Relaxed structures: PtBr2I2

One point defect at a time was put into PtBr2I2: I-on-Br antisite (site 1 of 2); Br vacancy (site 2 of 2); I vacancy (site 1 of 2). The perfect cell has 30 atoms. Its lattice was held, and the atoms relaxed.

PtBr2I2 (P-1), relaxed in r2SCAN+D3(BJ):
{"group": "P-1", "cell": {"a": 6.769, "b": 7.231, "c": 7.231, "alpha": 63.31, "beta": 88.79, "gamma": 88.79}, "sites": [["Br", "2i", 0.1155, 0.5244, 0.2339], ["Br", "2i", 0.3843, 0.7659, 0.4756], ["I", "2i", 0.0823, 0.0029, 0.754], ["I", "2i", 0.4178, 0.246, 0.9973], ["Pt", "2i", 0.25, 0.8748, 0.1252]]}

A neutral I-on-Br antisite (site 1 of 2) in PtBr2I2 (P-1), 30-atom cell, relaxed in r2SCAN+D3(BJ):
30
Lattice="-5.8841 3.7953 -6.8576 -6.4255 -3.7952 6.6707 -0.2708 7.5901 6.7639" pbc="T T T"
Pt -5.946 4.77 -5.16
I -7.487 2.855 -4.081
I -4.566 4.737 -2.874
Pt -6.116 2.833 -1.789
Br -7.648 1.085 -0.922
I -7.664 4.718 -0.671
I -1.444 0.973 -0.586
I -4.734 2.802 0.495
Br -10.85 2.732 0.649
I -4.61 6.575 0.661
Pt -6.252 4.719 1.597
Br -7.738 -1.111 2.492
Br -7.762 6.475 2.484
Br -1.609 2.7 2.584
I -7.815 2.805 2.74
I -4.839 4.721 3.86
Br -10.971 4.916 3.991
Br -4.834 1.092 4.076
Br -4.853 8.687 4.095
Pt -6.36 2.819 4.98
Br -7.84 1.052 5.883
Br -1.706 4.928 5.967
I -7.902 4.72 6.087
I -4.942 2.852 7.247
I -11.063 6.708 7.17
Br -4.981 6.484 7.453
Pt -6.492 4.738 8.359
I -8.023 2.852 9.499
I -5.065 4.75 10.616
Pt -6.596 2.868 11.75

A neutral I-on-Br antisite (site 1 of 2) in PtBr2I2 (P-1), 30-atom cell, relaxed in rVV10:
30
Lattice="-5.7289 3.7909 -6.9616 -6.2964 -3.7925 6.8055 -0.2823 7.5882 6.8863" pbc="T T T"
Pt -5.795 4.807 -5.232
I -7.369 2.835 -4.156
I -4.394 4.741 -2.884
Pt -5.978 2.784 -1.8
Br -7.532 1.008 -0.874
I -7.55 4.732 -0.686
I -1.47 0.986 -0.613
I -4.571 2.777 0.545
I -4.453 6.636 0.635
Br -10.548 2.799 0.659
Pt -6.112 4.759 1.642
Br -7.606 -1.037 2.605
Br -7.627 6.554 2.58
Br -1.633 2.775 2.664
I -7.713 2.791 2.789
I -4.672 4.738 3.966
Br -4.68 1.022 4.127
Br -10.683 4.839 4.051
Br -4.707 8.604 4.16
Pt -6.223 2.781 5.084
Br -7.714 0.975 6.03
Br -1.731 4.85 6.108
I -7.788 4.753 6.184
I -4.785 2.838 7.415
I -10.762 6.687 7.365
Br -4.836 6.557 7.57
Pt -6.364 4.78 8.528
I -7.93 2.839 9.667
I -4.912 4.761 10.845
Pt -6.474 2.826 11.978

A neutral Br vacancy (site 2 of 2) in PtBr2I2 (P-1), 30-atom cell, spin-polarized, relaxed in r2SCAN+D3(BJ):
29
Lattice="-5.8841 3.7953 -6.8576 -6.4255 -3.7952 6.6707 -0.2708 7.5901 6.7639" pbc="T T T"
Pt -5.961 4.74 -5.166
I -7.524 2.87 -4.041
I -4.541 4.726 -2.904
Pt -6.069 2.824 -1.79
Br -7.59 1.086 -0.893
I -1.477 0.908 -0.588
I -7.58 4.724 -0.627
I -4.56 2.735 0.398
Br -10.857 2.681 0.61
Br -4.754 6.518 0.79
Pt -6.156 4.69 1.602
Br -7.743 -1.093 2.494
Br -1.583 2.702 2.579
I -7.779 2.947 2.717
I -4.903 4.813 3.898
Br -10.904 4.937 3.965
Br -4.884 8.659 3.996
Br -4.849 1.161 4.062
Pt -6.39 2.862 4.988
Br -7.904 1.086 5.838
Br -1.67 4.861 5.929
I -7.95 4.717 6.132
I -11.102 6.646 7.168
I -4.984 2.824 7.272
Br -4.976 6.47 7.46
Pt -6.503 4.744 8.375
I -8.036 2.848 9.493
I -5.088 4.764 10.638
Pt -6.593 2.842 11.741

A neutral Br vacancy (site 2 of 2) in PtBr2I2 (P-1), 30-atom cell, spin-polarized, relaxed in rVV10:
29
Lattice="-5.7289 3.7909 -6.9616 -6.2964 -3.7925 6.8055 -0.2823 7.5882 6.8863" pbc="T T T"
Pt -5.825 4.769 -5.237
I -7.399 2.837 -4.094
I -4.366 4.746 -2.921
Pt -5.899 2.782 -1.79
Br -7.426 1.005 -0.844
I -1.537 0.907 -0.614
I -7.466 4.727 -0.634
I -4.36 2.734 0.465
Br -10.572 2.74 0.614
Br -4.637 6.6 0.798
Pt -6.043 4.732 1.651
Br -7.619 -1.009 2.579
Br -1.602 2.774 2.684
I -7.669 2.921 2.761
Br -10.568 4.894 4.002
I -4.774 4.854 4
Br -4.701 1.098 4.126
Br -4.706 8.594 4.051
Pt -6.263 2.831 5.092
Br -7.804 1.025 5.993
Br -1.686 4.765 6.048
I -7.844 4.749 6.238
I -10.822 6.624 7.346
I -4.838 2.8 7.446
Br -4.812 6.531 7.578
Pt -6.375 4.787 8.541
I -7.946 2.833 9.652
I -4.955 4.792 10.878
Pt -6.476 2.799 11.957

A neutral I vacancy (site 1 of 2) in PtBr2I2 (P-1), 30-atom cell, spin-polarized, relaxed in r2SCAN+D3(BJ):
29
Lattice="-5.8841 3.7953 -6.8576 -6.4255 -3.7952 6.6707 -0.2708 7.5901 6.7639" pbc="T T T"
Pt -5.985 4.721 -5.181
I -7.498 2.816 -4.048
I -4.558 4.734 -2.919
Pt -6.075 2.843 -1.775
Br -7.576 1.089 -0.863
I -7.673 4.712 -0.71
I -1.531 0.91 -0.578
I -4.641 2.914 0.49
Br -10.9 2.676 0.586
Br -4.691 6.489 0.874
Pt -6.224 4.73 1.598
Br -7.736 -1.072 2.445
Br -1.601 2.679 2.587
Br -7.657 6.422 2.616
I -7.689 2.834 2.721
Br -11.015 4.913 3.97
Br -4.757 1.223 4.069
Br -4.823 8.692 4.098
Pt -6.4 2.75 5.026
Br -8.021 1.092 5.873
Br -1.785 4.878 5.857
I -7.763 4.782 6
I -11.152 6.62 7.134
I -4.937 2.882 7.225
Br -4.917 6.503 7.514
Pt -6.481 4.768 8.347
I -8.07 2.887 9.442
I -5.129 4.759 10.646
Pt -6.668 2.844 11.716

A neutral I vacancy (site 1 of 2) in PtBr2I2 (P-1), 30-atom cell, spin-polarized, relaxed in rVV10:
29
Lattice="-5.7289 3.7909 -6.9616 -6.2964 -3.7925 6.8055 -0.2823 7.5882 6.8863" pbc="T T T"
Pt -5.844 4.744 -5.267
I -7.381 2.784 -4.12
I -4.363 4.743 -2.965
Pt -5.911 2.813 -1.799
Br -7.414 1.033 -0.805
I -7.555 4.735 -0.735
I -1.58 0.915 -0.616
I -4.429 2.965 0.538
Br -10.604 2.725 0.59
Br -4.593 6.631 0.823
Pt -6.084 4.798 1.624
Br -7.596 -0.986 2.526
Br -1.603 2.751 2.683
Br -7.537 6.484 2.726
I -7.491 2.814 2.787
Br -10.743 4.824 4.043
Br -4.665 8.616 4.145
Br -4.586 1.082 4.22
Pt -6.226 2.706 5.166
Br -1.88 4.791 5.914
Br -7.976 1.034 6.061
I -7.584 4.828 6.087
I -10.874 6.583 7.301
I -4.791 2.821 7.442
Br -4.733 6.559 7.649
Pt -6.34 4.806 8.525
I -8.006 2.884 9.602
I -4.994 4.765 10.9
Pt -6.578 2.792 11.931
